Relaxed structures from a DFT study of these cases:
- rutile TiO2 with 1 In for Ti and 1 P for Ti in 8 formula units; lowest arrangement found, stress-free
- anatase TiO2 with 1 In for Ti and 1 P for Ti in 8 formula units; lowest arrangement found, stress-free
- α-PbO2-type TiO2 with 1 In for Ti and 1 P for Ti in 8 formula units; lowest arrangement found, stress-free

They can include metastable forms, forms that only their symmetry keeps from distorting, and reference structures, such as a clean host or a free molecule. Many lattices were held, and may come from another functional. Learned potentials proposed many of the starting structures, and made any amorphous part.

A crystal, started in the rutile structure (1 In, 16 O, 1 P and 6 Ti atoms), loosely relaxed in PBEsol with the lattice free:
24
Lattice="4.6995 4.6317 0.1126 4.7637 -4.6957 0.0221 -4.8192 -0.0267 -6.0039" pbc="T T T"
Ti -0.093 -0.227 -5.911
O 3.258 -1.531 -5.803
O -1.402 -1.399 -5.846
Ti 4.537 -0.079 -5.76
O 1.382 -3.466 -5.745
Ti 2.309 -2.463 -4.55
O 0.964 -0.978 -4.533
O -0.904 0.921 -4.503
Ti 2.262 2.415 -4.449
O 0.757 3.574 -4.359
O 3.691 0.699 -4.341
O 1.404 1.249 -3.131
O 3.247 3.23 -3.125
Ti -0.047 0.08 -3.031
O 1.266 -3.313 -2.936
Ti 4.536 -0.208 -2.801
O 3.008 -1.771 -2.614
P 1.771 -2.352 -1.785
O 0.849 -1.128 -1.585
O 5.556 -1.01 -1.47
In 2.328 2.241 -1.493
O 4.066 -3.962 -1.447
O 3.808 0.741 -1.433
O 6.414 1.503 -0.334

A crystal, started in the rutile structure (InTi6PO16), relaxed in PBEsol with the lattice free:
{"group": "Cm", "cell": {"a": 13.489, "b": 6.423, "c": 6.672, "beta": 119.16}, "sites": [["In", "2a", 0.367, 0, 0.8867], ["O", "2a", 0.1228, 0, 0.3432], ["O", "2a", 0.1232, 0.5, 0.4376], ["O", "2a", 0.1232, 0.5, 0.8325], ["O", "2a", 0.1279, 0, 0.9678], ["O", "2a", 0.3673, 0.5, 0.0708], ["O", "2a", 0.3694, 0.5, 0.6921], ["O", "2a", 0.3773, 0, 0.2114], ["O", "2a", 0.3797, 0, 0.5822], ["O", "4b", 0.0097, 0.2954, 0.0261], ["O", "4b", 0.0137, 0.1766, 0.5179], ["O", "4b", 0.217, 0.1836, 0.7224], ["O", "4b", 0.2544, 0.3055, 0.2699], ["P", "2a", 0.1179, 0, 0.5762], ["Ti", "2a", 0.1216, 0.5, 0.1437], ["Ti", "2a", 0.2386, 0.5, 0.7419], ["Ti", "2a", 0.2496, 0, 0.2533], ["Ti", "2a", 0.37, 0.5, 0.3553], ["Ti", "2a", 0.4948, 0.5, 0.9857], ["Ti", "2a", 0.4996, 0, 0.5282]]}

A crystal, started in the rutile structure (InTi6PO16), relaxed in r2SCAN+rVV10 with the lattice free:
{"group": "Cm", "cell": {"a": 13.504, "b": 6.407, "c": 6.653, "beta": 119.06}, "sites": [["In", "2a", 0.3667, 0, 0.8855], ["O", "2a", 0.1226, 0, 0.3436], ["O", "2a", 0.1232, 0.5, 0.4377], ["O", "2a", 0.1233, 0.5, 0.8333], ["O", "2a", 0.1278, 0, 0.9674], ["O", "2a", 0.3671, 0.5, 0.0713], ["O", "2a", 0.3696, 0.5, 0.6913], ["O", "2a", 0.3772, 0, 0.2104], ["O", "2a", 0.38, 0, 0.582], ["O", "4b", 0.0089, 0.2958, 0.0259], ["O", "4b", 0.0142, 0.1765, 0.5186], ["O", "4b", 0.2168, 0.1831, 0.722], ["O", "4b", 0.2542, 0.3053, 0.2704], ["P", "2a", 0.1181, 0, 0.5758], ["Ti", "2a", 0.1213, 0.5, 0.1417], ["Ti", "2a", 0.2389, 0.5, 0.7425], ["Ti", "2a", 0.25, 0, 0.253], ["Ti", "2a", 0.3704, 0.5, 0.3583], ["Ti", "2a", 0.4955, 0.5, 0.9867], ["Ti", "2a", 0.4998, 0, 0.5273]]}

A crystal, started in the rutile structure (InTi6PO16), relaxed in LDA with the lattice free:
{"group": "Cm", "cell": {"a": 13.383, "b": 6.364, "c": 6.573, "beta": 118.98}, "sites": [["In", "2a", 0.3674, 0, 0.8849], ["O", "2a", 0.123, 0, 0.3428], ["O", "2a", 0.1231, 0.5, 0.8339], ["O", "2a", 0.1231, 0.5, 0.4377], ["O", "2a", 0.1275, 0, 0.962], ["O", "2a", 0.3676, 0.5, 0.0706], ["O", "2a", 0.3694, 0.5, 0.6872], ["O", "2a", 0.3773, 0, 0.2093], ["O", "2a", 0.3791, 0, 0.5802], ["O", "4b", 0.0096, 0.2947, 0.0253], ["O", "4b", 0.0138, 0.1776, 0.5184], ["O", "4b", 0.2175, 0.1848, 0.7235], ["O", "4b", 0.2541, 0.3049, 0.2691], ["P", "2a", 0.1181, 0, 0.5793], ["Ti", "2a", 0.1217, 0.5, 0.1449], ["Ti", "2a", 0.2396, 0.5, 0.7497], ["Ti", "2a", 0.2487, 0, 0.2517], ["Ti", "2a", 0.37, 0.5, 0.3649], ["Ti", "2a", 0.4945, 0.5, 0.9851], ["Ti", "2a", 0.4996, 0, 0.5245]]}

A crystal, started in the columbite structure (1 In, 16 O, 1 P and 6 Ti atoms), loosely relaxed in PBEsol with the lattice free:
24
Lattice="-0.0705 -0.1031 5.0063 4.4867 5.4657 -0.1802 -4.6528 5.6024 -0.0502" pbc="T T T"
O -1.401 7.6 0.222
O -1.179 2.058 0.335
O -1.206 4.802 0.309
O 3.821 5.111 0.477
P -0.014 1.086 0.706
In 2.246 3.799 1.124
Ti -0.17 6.317 1.087
Ti -2.376 3.621 1.254
O 0.833 1.68 1.818
O 1.101 7.461 1.863
O 0.734 4.84 2.042
O -3.476 4.646 2.266
O -1.274 6.115 2.783
O -1.382 8.791 2.808
O -1.355 3.199 2.888
O 3.164 5.796 3.006
Ti 2.094 7.078 3.454
Ti -0.083 9.975 3.498
Ti -2.308 7.323 3.61
Ti -0.162 4.431 3.662
O 1.111 3.328 4.336
O -3.777 6.293 4.43
O 0.8 6.035 4.529
O 0.995 8.799 4.484

A crystal, started in the columbite structure (1 In, 16 O, 1 P and 6 Ti atoms), loosely relaxed in PBEsol with the lattice free:
24
Lattice="-0.387 -0.0583 4.8746 4.7211 5.7025 -0.421 -4.6638 5.6517 0.2913" pbc="T T T"
O 3.677 5.08 -0.195
O -0.883 5.397 0.118
O -1.095 8.119 0.579
Ti 2.463 4.297 1.035
Ti -0.125 1.027 1.112
Ti -0.015 6.837 1.215
Ti -2.256 4.8 1.334
O 0.901 2.26 1.848
O 0.995 5.118 1.972
O 3.391 6.027 2.033
O -3.72 5.175 2.366
O 1.238 7.804 2.377
O -1.342 3.736 2.456
O -1.28 6.253 2.513
O -1.345 9.166 2.801
Ti -0.167 4.738 3.429
Ti -0.306 10.583 3.429
In -2.593 7.543 3.783
P 1.618 7.826 3.867
O 0.97 3.704 4.421
O 1.132 9.213 4.434
O 0.825 6.645 4.516
O -1.641 2.011 4.732
O -3.859 6.146 4.891

A crystal, started in the columbite structure (1 In, 16 O, 1 P and 6 Ti atoms), relaxed in PBEsol with the lattice free:
24
Lattice="-0.0304 0.0067 4.8202 4.5937 5.66 -0.0196 -4.5826 5.6516 0.0376" pbc="T T T"
O -1.48 7.779 0.07
O 3.473 4.966 0.317
O -1.372 2.234 0.398
O -1.112 5.014 0.451
Ti -2.342 3.807 1.194
Ti 2.313 3.908 1.206
Ti 0.083 6.534 1.218
In 0.109 1.093 1.256
O 1.152 7.781 2.01
O -3.497 4.966 2.052
O 0.998 5.041 2.103
O 1.549 2.227 2.467
O -1.065 9.246 2.625
O -1.27 3.441 2.811
O -1.189 6.285 2.902
O 3.484 6.34 2.928
Ti 2.293 7.506 3.619
Ti -0.035 10.289 3.599
Ti -0.075 4.573 3.711
P -2.257 7.122 3.667
O -3.377 6.265 4.339
O 1.171 9.148 4.428
O 0.959 6.332 4.485
O 0.959 3.539 4.717

A crystal, started in the columbite structure (1 In, 16 O, 1 P and 6 Ti atoms), loosely relaxed in r2SCAN+rVV10 with the lattice free:
24
Lattice="-0.0306 0.0099 4.8174 4.5935 5.6489 -0.016 -4.5808 5.6393 0.0416" pbc="T T T"
O -1.472 7.752 0.069
O 3.469 4.967 0.316
O -1.378 2.226 0.393
O -1.113 5.001 0.453
Ti -2.351 3.801 1.196
Ti 2.316 3.913 1.212
Ti 0.072 6.533 1.219
In 0.12 1.117 1.251
O -3.494 4.971 2.048
O 1.145 7.771 2.015
O 1.002 5.036 2.113
O 1.557 2.223 2.482
O -1.058 9.229 2.627
O -1.264 3.429 2.807
O -1.193 6.27 2.905
O 3.488 6.333 2.914
Ti 2.291 7.483 3.623
Ti -0.037 10.279 3.599
Ti -0.069 4.553 3.717
P -2.252 7.101 3.672
O -3.367 6.256 4.343
O 1.163 9.13 4.43
O 0.96 6.307 4.489
O 0.953 3.512 4.735

A crystal, started in the columbite structure (1 In, 16 O, 1 P and 6 Ti atoms), loosely relaxed in LDA with the lattice free:
24
Lattice="-0.0324 0.0165 4.7791 4.5555 5.5664 -0.0099 -4.554 5.5659 0.051" pbc="T T T"
O -1.448 7.641 0.105
O 3.449 4.892 0.327
O -1.369 2.2 0.396
O -1.099 4.941 0.454
In 0.113 1.094 1.238
Ti -2.338 3.747 1.195
Ti 2.276 3.866 1.231
Ti 0.033 6.472 1.197
O -3.478 4.904 2.048
O 1.138 7.672 2
O 0.978 4.974 2.1
O 1.529 2.212 2.447
O -1.057 9.07 2.627
O -1.263 3.393 2.792
O -1.182 6.195 2.88
O 3.454 6.233 2.903
Ti 2.261 7.387 3.599
Ti -0.055 10.137 3.595
Ti -0.066 4.502 3.693
P -2.239 7.026 3.651
O -3.354 6.175 4.317
O 1.154 9 4.402
O 0.943 6.224 4.452
O 0.955 3.452 4.704
